Relaxed structures from a DFT study of interstitial O in amorphous In-Ga-Zn oxide (In:Ga:Zn = 3:1:2)

They can include metastable forms and reference structures, such as a clean host or a free molecule. Learned potentials proposed many of the starting structures, and made any amorphous part.

A periodic cell (Ga12In36O97Zn24), relaxed in r2SCAN:
169
Lattice="12.8635 0 0 0 12.8635 0 0 0 12.8635" pbc="T T T"
In 9.905 7.792 0.03
Ga 12.021 9.95 0.111
Zn 3.144 5.752 0.243
O 10.139 9.803 0.209
In 3.684 12.264 0.183
O 6.453 1.418 0.301
O 12.062 7.997 0.341
Zn 4.161 8.803 0.302
O 6.101 8.834 0.335
In 12.756 4.593 0.413
O 10.897 3.343 0.492
O 1.359 3.211 0.679
O 4.344 4.102 0.767
O 1.28 6.313 0.821
O 3.002 10.325 0.813
O 3.49 1.29 0.975
Zn 8.321 1.346 1.171
O 4.199 7.068 1.243
In 6.917 10.659 1.183
O 7.924 3.451 1.28
In 6.332 6.839 1.282
O 8.504 12.05 1.349
In 9.599 4.779 1.396
O 8.521 6.832 1.476
O 0.108 0.626 1.576
O 5.272 11.888 1.592
Zn 11.581 2.022 1.706
O 0.018 10.504 1.679
Zn 1.817 1.814 1.906
O 11.563 5.476 2.028
In 5.427 1.035 2.116
In 12.665 7.306 2.237
Ga 1.762 10.195 2.155
O 9.944 1.104 2.527
Ga 4.41 4.26 2.58
O 7.755 9.454 2.652
O 6.05 5.284 2.833
O 10.673 8.187 2.819
Ga 8.852 7.989 2.93
O 1.739 8.509 2.918
Ga 9.242 12.249 2.976
In 3.415 7.187 3.176
O 7.22 1.405 3.315
O 4.884 2.664 3.324
In 7.364 3.515 3.346
O 3.022 5.14 3.342
In 12.622 12.22 3.258
O 12.088 2.898 3.404
O 1.757 11.548 3.448
O 9.464 4.041 3.473
O 10.757 11.471 3.656
O 2.067 1.961 3.76
O 5.18 7.777 4.032
Zn 10.943 9.567 4.102
In 11.442 4.952 4.187
O 0.157 6.632 4.183
O 8.018 11.848 4.312
In 10.357 2.089 4.385
O 8.015 7.321 4.383
Zn 7.426 9.966 4.495
Zn 3.7 1.936 4.717
Ga 0.588 2.317 4.73
Zn 1.702 5.406 4.77
O 12.426 0.695 4.931
In 6.367 6.166 4.915
O 4.027 12.787 5.041
Zn 7.447 0.647 5.129
In 1.163 8.374 5.11
Ga 2.613 11.612 5.072
O 6.749 4.096 5.232
O 12.521 9.712 5.22
O 0.413 4.153 5.305
O 2.76 7.046 5.301
O 9.343 9.671 5.271
O 10.399 6.238 5.559
O 2.82 9.815 5.579
O 9.35 0.891 5.744
Zn 9.546 11.655 5.751
O 10.737 3.482 5.927
In 4.486 8.53 5.917
O 6.242 9.637 5.954
In 8.955 7.871 6.215
O 4.292 2.44 6.517
O 1.262 2.026 6.602
O 7.885 6.1 6.722
O 5.186 6.62 6.696
O 1.762 11.958 6.703
O 6.584 0.877 6.934
Zn 11.62 6.784 6.885
In 4.515 0.221 7.038
In 6.281 3.125 6.966
In 9.445 4.774 7.017
Zn 11.81 9.889 7.001
In 0.028 0.225 7.106
O 11.154 11.711 7.147
In 12.511 3.668 7.234
O 0.57 7.363 7.195
O 1.237 6.035 7.326
Zn 3.244 6.298 7.305
O 8.387 11.467 7.444
Zn 9.866 1.731 7.505
O 10.617 8.399 7.519
O 8.421 3.071 7.735
O 3.4 8.383 7.93
In 6.728 10.18 7.863
In 2.442 10.32 7.878
O 4.525 11.134 7.857
O 11.745 1.786 7.959
In 2.689 2.788 7.991
O 11.306 5.229 8.03
O 7.788 8.414 8.232
In 6.625 6.458 8.313
Ga 7.494 0.203 8.524
O 3.309 4.727 8.492
O 0.367 9.794 8.466
Ga 9.903 11.7 8.54
O 6.212 4.3 8.698
O 3.581 0.978 8.76
O 0.88 3.597 8.92
O 9.291 0.509 9.008
Ga 0.222 8.049 9.024
O 6.595 11.648 9.332
O 0.289 12.675 9.34
O 9.021 6.074 9.385
In 9.625 8.348 9.435
Zn 7.619 3.144 9.547
O 6.777 1.363 9.836
Ga 4.779 11.217 9.839
In 12.735 2.01 9.946
Zn 1.636 5.136 9.864
O 5.349 6.582 9.937
O 1.597 7.187 9.864
O 10.315 10.51 9.866
O 2.844 10.963 9.915
Zn 4.605 4.732 10.022
O 11.577 7.55 9.985
In 3.809 7.966 9.97
Zn 2.137 0.031 10.113
O 10.968 3.352 10.1
Zn 12.357 10.992 10.107
Zn 4.844 1.419 10.172
In 11.065 5.424 10.176
O 5.324 9.47 10.205
O 1.969 1.885 10.719
O 4.861 3.063 11.131
In 8.068 5.857 11.21
O 4.78 12.516 11.243
O 8.143 3.649 11.299
O 2.942 5.015 11.343
O 12.856 5.404 11.338
O 8.46 8.1 11.259
Zn 6.885 9.287 11.339
O 0.256 9.569 11.415
Zn 6.904 0.195 11.592
In 10.026 2.428 11.62
Zn 2.045 10.268 11.614
O 12.034 1.458 11.805
O 2.871 8.409 11.786
In 0.799 7.386 11.864
O 7.456 11.107 11.965
O 8.94 0.772 12.123
O 1.708 12.235 12.131
In 2.974 2.971 12.207
O 9.966 5.802 12.23
In 9.522 11.608 12.23
O 11.685 11.669 12.153
O 6.503 5.628 12.478
Ga 0.071 0.107 12.613
In 6.337 3.504 12.639

A periodic cell (Ga12In36O97Zn24), relaxed in HSE06:
169
Lattice="12.8635 0 0 0 12.8635 0 0 0 12.8635" pbc="T T T"
In 9.891 7.803 0.048
Ga 12.018 9.95 0.119
Zn 3.129 5.75 0.249
O 10.138 9.805 0.222
In 3.679 12.27 0.178
O 6.463 1.447 0.299
O 12.046 7.998 0.345
Zn 4.155 8.803 0.307
O 6.103 8.841 0.346
In 12.757 4.599 0.399
O 10.906 3.345 0.495
O 1.368 3.237 0.673
O 4.358 4.106 0.758
O 1.261 6.326 0.801
O 3.012 10.338 0.827
O 3.489 1.29 0.962
Zn 8.319 1.374 1.197
O 4.206 7.067 1.249
In 6.901 10.665 1.198
O 7.921 3.487 1.281
In 6.327 6.828 1.251
In 9.61 4.783 1.397
O 8.49 12.05 1.381
O 8.498 6.849 1.482
O 0.107 0.626 1.572
O 5.279 11.919 1.576
Zn 11.583 2.026 1.716
O 0.03 10.501 1.675
Zn 1.821 1.832 1.897
O 11.569 5.461 2.028
In 5.427 1.062 2.088
In 12.647 7.294 2.224
Ga 1.766 10.19 2.162
O 9.943 1.105 2.539
Ga 4.421 4.266 2.568
O 7.729 9.466 2.667
O 6.05 5.295 2.829
O 10.648 8.18 2.815
Ga 8.826 8.001 2.936
O 1.756 8.505 2.921
Ga 9.256 12.252 2.991
In 3.425 7.194 3.18
O 7.21 1.438 3.308
O 4.865 2.662 3.304
In 7.371 3.541 3.342
O 3.034 5.155 3.314
In 12.632 12.228 3.252
O 12.08 2.897 3.416
O 9.465 4.039 3.468
O 1.744 11.528 3.467
O 10.776 11.467 3.637
O 2.059 1.987 3.754
O 5.163 7.78 4.057
Zn 10.942 9.561 4.1
In 11.451 4.944 4.185
O 0.158 6.623 4.152
O 8.033 11.858 4.321
In 10.353 2.099 4.381
O 8.006 7.322 4.395
Zn 7.419 9.979 4.516
Zn 3.697 1.92 4.706
Ga 0.585 2.313 4.734
Zn 1.696 5.391 4.723
O 12.443 0.686 4.924
In 6.36 6.18 4.912
Zn 7.459 0.66 5.122
In 1.166 8.351 5.103
Ga 2.594 11.596 5.094
O 3.994 12.783 5.077
O 6.74 4.114 5.223
O 12.51 9.649 5.231
O 0.409 4.15 5.311
O 2.749 7.027 5.301
O 9.332 9.657 5.266
O 10.406 6.216 5.548
O 2.813 9.8 5.588
O 9.359 0.899 5.729
Zn 9.55 11.649 5.754
O 10.741 3.469 5.923
In 4.478 8.536 5.929
O 6.216 9.658 5.97
In 8.969 7.855 6.208
O 4.303 2.445 6.505
O 1.259 2.022 6.6
O 7.907 6.099 6.745
O 5.196 6.635 6.687
O 1.72 11.925 6.706
O 6.582 0.887 6.935
Zn 11.608 6.768 6.899
In 4.523 0.231 7.048
In 6.28 3.138 6.953
In 9.449 4.758 6.988
Zn 11.817 9.879 7.011
In 0.022 0.224 7.107
O 11.156 11.705 7.136
In 12.513 3.653 7.236
O 0.568 7.329 7.197
O 1.23 6.04 7.344
Zn 3.241 6.301 7.303
O 8.385 11.462 7.437
Zn 9.867 1.726 7.501
O 10.606 8.379 7.508
O 8.42 3.074 7.72
O 3.401 8.395 7.941
In 6.749 10.172 7.862
In 2.442 10.325 7.889
O 4.506 11.157 7.868
O 11.751 1.781 7.961
In 2.692 2.791 7.962
O 11.296 5.197 8.02
O 7.786 8.408 8.24
In 6.614 6.462 8.3
Ga 7.489 0.197 8.521
O 3.31 4.712 8.474
O 0.383 9.774 8.463
Ga 9.901 11.688 8.527
O 3.584 1.008 8.749
O 6.221 4.304 8.678
O 0.888 3.576 8.914
O 9.285 0.493 8.989
Ga 0.241 8.033 9.009
O 6.592 11.636 9.314
O 0.283 12.674 9.34
O 9.062 6.084 9.423
In 9.637 8.333 9.431
Zn 7.612 3.14 9.538
O 6.782 1.35 9.842
O 10.347 10.47 9.801
Ga 4.778 11.214 9.837
In 12.746 2.003 9.948
Zn 1.643 5.13 9.856
O 5.324 6.587 9.898
O 1.602 7.186 9.876
O 2.841 10.962 9.918
Zn 4.597 4.734 10.009
O 11.592 7.534 9.953
In 3.813 7.984 9.974
Zn 2.129 0.026 10.119
O 10.989 3.352 10.123
Zn 12.348 10.97 10.093
Zn 4.844 1.418 10.177
In 11.075 5.419 10.159
O 5.32 9.478 10.231
O 1.964 1.87 10.748
O 4.867 3.069 11.129
In 8.108 5.852 11.225
O 4.772 12.513 11.241
O 8.154 3.65 11.29
O 2.935 5.001 11.345
O 12.84 5.413 11.339
O 8.479 8.105 11.262
Zn 6.899 9.301 11.355
O 0.249 9.567 11.431
Zn 6.916 0.205 11.602
In 10.044 2.433 11.63
Zn 2.04 10.263 11.618
O 12.037 1.448 11.796
O 2.873 8.41 11.783
In 0.778 7.392 11.854
O 7.473 11.125 11.992
O 1.702 12.224 12.144
O 8.964 0.791 12.162
In 2.976 2.978 12.198
O 11.665 11.67 12.174
O 9.966 5.813 12.272
In 9.519 11.635 12.326
O 6.518 5.635 12.451
Ga 0.066 0.099 12.61
In 6.345 3.518 12.622

A periodic cell (Ga12In36O97Zn24, charge -1, net moment 1 μB), relaxed in r2SCAN:
169
Lattice="12.8635 0 0 0 12.8635 0 0 0 12.8635" pbc="T T T"
In 9.885 7.821 0.053
Ga 11.989 9.985 0.161
In 3.661 12.294 0.215
Zn 3.092 5.809 0.292
Zn 4.14 8.814 0.256
O 6.088 8.867 0.332
O 10.098 9.835 0.263
O 6.413 1.445 0.359
In 12.745 4.631 0.422
O 12.017 8.027 0.353
O 10.883 3.364 0.514
O 1.353 3.263 0.728
O 4.371 4.13 0.764
O 1.233 6.386 0.768
O 2.993 10.333 0.831
O 3.463 1.318 1.029
Zn 8.281 1.363 1.193
In 6.882 10.686 1.21
O 7.908 3.478 1.308
In 6.323 6.887 1.281
O 4.194 7.118 1.26
In 9.584 4.805 1.408
O 8.467 12.079 1.379
O 8.514 6.864 1.5
O 0.081 0.654 1.61
O 5.244 11.925 1.629
Zn 11.553 2.043 1.735
O 0.005 10.507 1.728
Zn 1.782 1.842 1.945
O 11.548 5.514 2.025
In 5.366 1.075 2.19
In 12.691 7.338 2.238
Ga 1.76 10.209 2.19
O 9.902 1.131 2.55
Ga 4.398 4.343 2.568
O 7.707 9.457 2.674
O 6.042 5.344 2.852
Ga 8.856 8.029 2.95
O 10.68 8.193 2.858
O 1.718 8.527 2.957
Ga 9.214 12.264 3.003
O 2.913 5.237 3.106
In 3.401 7.259 3.209
In 12.613 12.212 3.285
O 7.17 1.431 3.364
O 4.862 2.765 3.351
O 12.058 2.93 3.439
In 7.341 3.541 3.364
O 1.768 11.598 3.44
O 9.454 4.066 3.49
O 10.732 11.483 3.653
O 2.028 2.037 3.794
O 5.154 7.807 4.099
Zn 10.956 9.587 4.127
In 11.422 4.986 4.172
O 0.22 6.571 4.152
O 7.98 11.843 4.325
In 10.329 2.09 4.409
O 8.037 7.349 4.408
Zn 7.387 9.957 4.532
Zn 1.74 5.261 4.693
Ga 0.538 2.324 4.766
Zn 3.625 2.281 4.809
O 12.365 0.703 4.934
In 6.396 6.209 4.921
O 3.975 0.015 5.059
Ga 2.627 11.633 5.073
Zn 7.412 0.632 5.155
In 1.144 8.31 5.242
O 12.545 9.747 5.2
O 6.772 4.135 5.255
O 9.327 9.679 5.267
O 0.291 4.21 5.37
O 2.763 6.965 5.36
O 2.806 9.821 5.542
O 10.405 6.228 5.576
O 9.324 0.87 5.76
O 2.938 4.166 5.832
Zn 9.521 11.64 5.776
O 10.661 3.425 6
In 4.43 8.529 6.007
O 6.216 9.625 6.005
In 8.979 7.89 6.247
O 1.153 2.003 6.612
O 4.434 2.421 6.592
O 5.258 6.63 6.71
O 1.737 11.968 6.698
O 7.91 6.122 6.756
Zn 11.704 6.77 6.82
Zn 3.517 5.765 6.899
In 4.492 0.276 7.046
O 6.61 0.865 6.97
In 6.387 3.131 6.993
Zn 11.86 9.862 7.006
In 12.86 0.199 7.141
In 9.462 4.811 7.078
O 0.537 7.446 7.124
O 11.145 11.684 7.167
In 12.418 3.576 7.278
Zn 9.828 1.714 7.516
O 10.612 8.403 7.531
O 8.38 11.441 7.472
In 2.666 2.937 7.811
O 8.435 3.095 7.801
In 6.702 10.177 7.91
In 2.428 10.402 7.923
O 4.535 11.236 7.907
O 11.696 1.731 8.034
O 11.347 5.241 8.037
O 3.444 8.568 7.955
O 7.796 8.426 8.279
In 6.66 6.486 8.357
O 0.369 9.844 8.538
Ga 7.478 0.187 8.564
O 3.26 4.83 8.571
Ga 9.895 11.687 8.562
O 3.486 1.096 8.738
O 6.208 4.33 8.714
O 0.881 3.624 8.902
Ga 0.27 8.008 8.864
O 9.271 0.496 9.032
O 9.048 6.078 9.4
O 6.621 11.632 9.399
O 0.293 12.691 9.376
In 9.67 8.371 9.453
Zn 7.575 3.147 9.597
O 6.733 1.371 9.847
O 1.598 7.162 9.82
Zn 1.644 5.122 9.936
In 3.776 7.946 9.913
O 10.317 10.519 9.904
Ga 4.779 11.242 9.879
In 12.754 2.027 9.985
O 5.368 6.611 9.97
O 11.65 7.571 9.978
O 2.841 11.046 9.958
Zn 2.142 0.091 10.132
Zn 4.784 1.47 10.131
O 10.979 3.376 10.122
Zn 4.6 4.773 10.06
Zn 12.377 10.969 10.107
In 11.084 5.453 10.174
O 5.303 9.484 10.222
O 1.919 1.895 10.842
O 4.858 3.086 11.141
In 8.082 5.874 11.225
O 8.139 3.665 11.329
O 12.859 5.401 11.335
O 8.467 8.119 11.263
Zn 6.879 9.313 11.339
O 4.767 12.57 11.266
O 2.946 5.033 11.4
O 0.242 9.623 11.484
Zn 6.848 0.226 11.629
In 10.023 2.444 11.635
Zn 2.042 10.298 11.632
O 2.851 8.434 11.74
O 12.007 1.474 11.829
In 0.718 7.447 11.79
O 7.429 11.134 12.001
O 8.904 0.806 12.144
O 9.969 5.826 12.247
O 11.646 11.705 12.228
O 1.688 12.254 12.185
In 2.981 3.005 12.261
In 9.493 11.641 12.265
O 6.523 5.653 12.5
Ga 0.054 0.131 12.643
In 6.323 3.526 12.665

A periodic cell (Ga12In36O97Zn24, charge -1, net moment 1 μB), relaxed in HSE06:
169
Lattice="12.8635 0 0 0 12.8635 0 0 0 12.8635" pbc="T T T"
In 9.873 7.836 0.078
Ga 11.986 9.991 0.165
In 3.656 12.298 0.21
O 6.439 1.475 0.336
Zn 3.079 5.799 0.319
Zn 4.135 8.821 0.269
O 6.09 8.877 0.344
O 10.098 9.841 0.273
In 12.751 4.642 0.412
O 12.008 8.036 0.352
O 10.899 3.371 0.514
O 1.368 3.294 0.724
O 4.399 4.12 0.765
O 1.217 6.403 0.756
O 3.003 10.353 0.853
O 3.465 1.32 1.003
Zn 8.297 1.395 1.212
In 6.872 10.693 1.222
O 7.918 3.509 1.304
In 6.317 6.873 1.255
O 4.204 7.121 1.264
In 9.604 4.814 1.408
O 8.454 12.087 1.409
O 8.484 6.885 1.505
O 0.083 0.661 1.603
O 5.257 11.958 1.605
Zn 11.561 2.059 1.748
O 0.015 10.511 1.723
Zn 1.787 1.86 1.931
O 11.561 5.505 2.019
In 5.393 1.106 2.129
In 12.669 7.337 2.226
Ga 1.761 10.205 2.2
O 9.916 1.132 2.57
Ga 4.424 4.324 2.568
O 7.678 9.475 2.692
O 10.642 8.199 2.837
O 6.052 5.337 2.852
Ga 8.821 8.043 2.957
O 1.734 8.522 2.953
Ga 9.224 12.271 3.019
O 2.957 5.247 3.094
In 3.412 7.266 3.21
O 7.175 1.466 3.347
O 4.837 2.726 3.332
In 12.616 12.23 3.271
O 12.071 2.944 3.446
In 7.385 3.565 3.363
O 9.475 4.073 3.476
O 1.748 11.582 3.465
O 10.748 11.484 3.637
O 2.019 2.029 3.787
O 0.185 6.592 4.127
O 5.142 7.802 4.119
Zn 10.95 9.583 4.115
In 11.437 4.979 4.169
O 7.99 11.856 4.334
In 10.379 2.065 4.423
O 8.02 7.348 4.42
Zn 1.725 5.28 4.609
Zn 7.376 9.973 4.554
Zn 3.656 2.052 4.755
Ga 0.554 2.335 4.78
O 12.363 0.718 4.919
In 6.383 6.212 4.917
Zn 7.433 0.655 5.143
Ga 2.591 11.605 5.102
O 3.947 12.847 5.106
O 6.776 4.145 5.242
In 1.131 8.284 5.242
O 12.528 9.694 5.206
O 9.316 9.665 5.262
O 0.315 4.205 5.383
O 2.752 6.968 5.357
O 10.403 6.203 5.565
O 2.797 9.805 5.559
O 9.336 0.87 5.751
Zn 9.52 11.631 5.781
O 2.837 4.177 5.938
O 10.668 3.408 5.992
In 4.423 8.529 6.011
O 6.19 9.639 6.024
In 8.985 7.872 6.237
O 4.416 2.433 6.542
O 1.151 1.982 6.623
O 5.241 6.617 6.7
O 1.689 11.932 6.706
O 7.92 6.122 6.775
Zn 11.684 6.751 6.84
O 6.604 0.877 6.967
In 6.359 3.144 6.973
In 9.454 4.786 7.026
Zn 3.45 5.834 6.953
Zn 11.858 9.848 7.011
In 4.509 0.288 7.072
O 0.532 7.414 7.123
In 12.85 0.2 7.151
O 11.148 11.678 7.159
In 12.421 3.569 7.273
Zn 9.824 1.716 7.514
O 10.597 8.381 7.519
O 8.376 11.432 7.467
In 2.665 2.92 7.827
O 8.419 3.097 7.774
In 6.72 10.166 7.913
In 2.431 10.399 7.932
O 4.512 11.252 7.915
O 11.698 1.735 8.037
O 11.318 5.205 8.022
O 3.447 8.568 7.966
In 6.636 6.483 8.339
O 7.786 8.414 8.285
O 0.386 9.818 8.526
Ga 9.892 11.675 8.549
Ga 7.474 0.187 8.556
O 3.25 4.816 8.587
O 3.509 1.118 8.737
O 6.206 4.329 8.691
O 0.875 3.615 8.897
Ga 0.291 7.989 8.855
O 9.265 0.479 9.012
O 9.084 6.097 9.44
In 9.676 8.35 9.447
O 6.612 11.629 9.375
O 0.288 12.69 9.376
Zn 7.569 3.152 9.581
O 1.607 7.164 9.837
O 10.35 10.479 9.839
O 6.745 1.362 9.851
O 5.347 6.619 9.936
O 11.664 7.553 9.946
In 3.787 7.972 9.927
Ga 4.775 11.242 9.875
In 12.759 2.028 9.983
Zn 1.649 5.115 9.95
O 2.838 11.045 9.957
Zn 2.131 0.09 10.139
O 10.996 3.38 10.144
Zn 4.592 4.781 10.062
Zn 12.373 10.941 10.077
Zn 4.795 1.47 10.152
In 11.093 5.448 10.151
O 5.31 9.496 10.239
O 1.926 1.9 10.842
O 4.867 3.098 11.142
In 8.12 5.878 11.242
O 8.15 3.674 11.313
O 12.844 5.416 11.338
O 8.487 8.129 11.27
O 4.76 12.564 11.266
O 2.94 5.022 11.424
Zn 6.894 9.327 11.358
O 0.232 9.626 11.49
Zn 6.866 0.231 11.629
In 10.042 2.457 11.646
Zn 2.033 10.3 11.632
O 2.855 8.45 11.74
O 12.017 1.47 11.816
In 0.704 7.453 11.786
O 7.451 11.153 12.023
O 8.939 0.828 12.181
O 1.685 12.252 12.192
In 2.988 3.008 12.255
O 9.966 5.842 12.293
O 11.627 11.712 12.256
In 9.493 11.67 12.358
O 6.535 5.664 12.472
Ga 0.048 0.128 12.639
In 6.339 3.547 12.648

A periodic cell (Ga12In36O97Zn24, charge -2), relaxed in r2SCAN:
169
Lattice="12.8635 0 0 0 12.8635 0 0 0 12.8635" pbc="T T T"
In 9.889 7.82 0.056
Zn 4.138 8.813 0.247
Ga 11.988 9.997 0.152
In 3.661 12.311 0.217
Zn 3.08 5.828 0.287
O 12.019 8.036 0.342
O 6.085 8.87 0.337
O 10.097 9.835 0.254
O 6.387 1.439 0.405
In 12.74 4.625 0.418
O 10.874 3.36 0.509
O 1.352 3.267 0.742
O 4.377 4.137 0.735
O 1.22 6.388 0.76
O 3 10.339 0.815
O 3.458 1.319 1.067
Zn 8.254 1.362 1.214
In 6.869 10.689 1.224
O 7.899 3.474 1.325
In 6.327 6.907 1.288
O 4.191 7.121 1.26
In 9.574 4.798 1.407
O 8.461 12.07 1.392
O 8.52 6.863 1.498
O 0.094 0.657 1.611
O 5.233 11.924 1.638
Zn 11.54 2.023 1.719
O 0.007 10.501 1.724
Zn 1.788 1.869 1.989
O 11.54 5.52 2.011
In 12.697 7.347 2.229
Ga 1.767 10.211 2.173
In 5.327 1.06 2.267
O 9.881 1.131 2.546
Ga 4.421 4.392 2.525
O 7.687 9.433 2.67
O 6.064 5.366 2.845
O 10.675 8.202 2.839
O 1.727 8.532 2.935
Ga 8.857 8.024 2.951
Ga 9.209 12.268 3.015
O 2.923 5.236 3.097
In 3.401 7.255 3.221
O 4.893 2.831 3.347
In 12.624 12.21 3.285
O 7.153 1.421 3.394
O 12.04 2.905 3.406
In 7.322 3.534 3.38
O 1.776 11.589 3.434
O 9.45 4.065 3.497
O 10.736 11.482 3.637
O 2.072 2.091 3.834
In 11.422 4.995 4.145
O 0.193 6.609 4.149
O 5.174 7.811 4.081
Zn 10.963 9.587 4.113
O 7.966 11.82 4.316
In 10.323 2.092 4.406
O 8.052 7.33 4.409
Zn 7.373 9.944 4.527
Zn 1.72 5.257 4.715
Ga 0.534 2.346 4.757
Zn 3.609 2.725 4.839
O 12.386 0.702 4.923
In 6.396 6.215 4.928
Ga 2.676 11.604 5.049
O 4.153 12.644 5.006
Zn 7.395 0.594 5.176
In 1.135 8.309 5.234
O 12.543 9.757 5.191
O 6.772 4.142 5.273
O 0.174 4.199 5.348
O 2.789 7.032 5.347
O 9.331 9.666 5.252
O 10.393 6.193 5.578
O 2.777 9.81 5.58
O 9.329 0.827 5.733
Zn 9.524 11.624 5.774
O 2.903 4.252 5.904
In 4.419 8.525 5.997
O 6.228 9.588 6.006
O 10.578 3.328 6.08
In 8.984 7.882 6.247
O 1.142 2.024 6.603
O 4.475 2.343 6.568
O 5.267 6.646 6.716
O 1.805 12.014 6.687
O 7.912 6.127 6.768
Zn 11.706 6.738 6.806
Zn 3.519 5.788 6.906
In 4.473 0.26 6.985
O 6.632 0.823 6.993
In 6.377 3.098 7.001
Zn 11.859 9.856 6.998
In 0.028 0.204 7.128
In 9.44 4.789 7.084
O 0.531 7.429 7.114
O 11.168 11.683 7.161
In 12.41 3.562 7.268
Zn 9.835 1.719 7.482
O 10.618 8.391 7.523
O 8.406 11.409 7.471
In 2.697 2.984 7.739
O 8.407 3.076 7.822
In 6.708 10.183 7.895
In 2.451 10.41 7.909
O 4.566 11.234 7.925
O 11.332 5.227 8.035
O 3.462 8.57 7.971
O 11.71 1.708 8.051
O 7.795 8.428 8.292
In 6.653 6.485 8.362
O 0.387 9.835 8.512
Ga 7.481 0.177 8.585
O 3.27 4.856 8.604
Ga 9.914 11.691 8.553
O 3.473 1.096 8.718
O 6.2 4.328 8.716
Ga 0.275 8.002 8.847
O 0.89 3.62 8.89
O 9.278 0.494 9.02
O 9.047 6.078 9.408
In 9.673 8.375 9.45
O 6.653 11.602 9.422
O 0.312 12.677 9.369
Zn 7.557 3.14 9.608
O 1.595 7.161 9.816
O 6.729 1.357 9.869
Zn 1.654 5.115 9.922
In 3.779 7.942 9.922
O 10.347 10.512 9.884
Ga 4.791 11.242 9.883
In 12.766 2.03 9.977
O 5.384 6.615 9.993
O 11.656 7.57 9.97
O 2.847 11.048 9.952
Zn 2.163 0.105 10.097
Zn 4.771 1.477 10.094
O 10.976 3.374 10.121
Zn 4.605 4.771 10.07
Zn 12.397 10.962 10.079
In 11.081 5.449 10.168
O 5.282 9.488 10.281
O 1.908 1.882 10.873
O 4.856 3.075 11.141
In 8.074 5.877 11.227
O 8.13 3.663 11.337
O 12.852 5.399 11.334
O 8.47 8.125 11.266
Zn 6.888 9.324 11.345
O 4.766 12.577 11.267
O 2.935 5.032 11.409
O 0.238 9.639 11.473
In 10.02 2.438 11.628
Zn 2.046 10.305 11.623
Zn 6.823 0.234 11.656
O 2.834 8.425 11.744
O 12.007 1.475 11.82
In 0.707 7.448 11.777
O 7.426 11.141 12.021
O 8.89 0.816 12.162
O 9.964 5.825 12.246
O 1.693 12.251 12.19
In 2.975 3.007 12.265
In 9.487 11.656 12.296
O 11.636 11.724 12.256
O 6.534 5.65 12.52
Ga 0.067 0.141 12.639
In 6.319 3.515 12.672
